Relaxed crystal structures

AsHS2 (Pna21), relaxed in r2SCAN:
{"group": "Pna2_1", "cell": {"a": 8.513, "b": 9.285, "c": 4.296}, "sites": [["As", "4a", 0.0893, 0.131, 0], ["H", "4a", 0.0855, 0.4039, 0.1874], ["S", "4a", 0.016, 0.6929, 0.8083], ["S", "4a", 0.1493, 0.9516, 0.3477]]}

AsHS2 (Cc), relaxed in r2SCAN:
{"group": "Cc", "cell": {"a": 12.149, "b": 5.638, "c": 5.429, "beta": 108.1}, "sites": [["As", "4a", 0, 0.2146, 0], ["S", "4a", 0.9588, 0.1712, 0.3755], ["S", "4a", 0.1959, 0.2251, 0.1385], ["H", "4a", 0.1954, 0.3908, 0.9576]]}

PHS2 (Pna21), relaxed in r2SCAN:
{"group": "Pna2_1", "cell": {"a": 9.085, "b": 8.346, "c": 4.526}, "sites": [["P", "4a", 0.0944, 0.1165, 0], ["H", "4a", 0.1344, 0.4125, 0.1136], ["S", "4a", -0.0341, 0.6795, 0.7545], ["S", "4a", 0.1179, 0.9254, 0.305]]}

AsHS2 (Pna21), relaxed in PBEsol:
{"group": "Pna2_1", "cell": {"a": 7.308, "b": 10.482, "c": 3.835}, "sites": [["As", "4a", 0.0889, 0.1275, 0], ["H", "4a", 0.0738, 0.3623, 0.3054], ["S", "4a", 0.0548, 0.7284, 0.8832], ["S", "4a", 0.1859, 0.9707, 0.4064]]}

CdBeS2 (Pna21), relaxed in PBEsol:
{"group": "Pna2_1", "cell": {"a": 6.396, "b": 7.58, "c": 6.151}, "sites": [["Cd", "4a", 0.0895, 0.1224, 0], ["Be", "4a", 0.0711, 0.6259, 0.0014], ["S", "4a", 0.0508, 0.5963, 0.6597], ["S", "4a", 0.111, 0.1539, 0.5935]]}
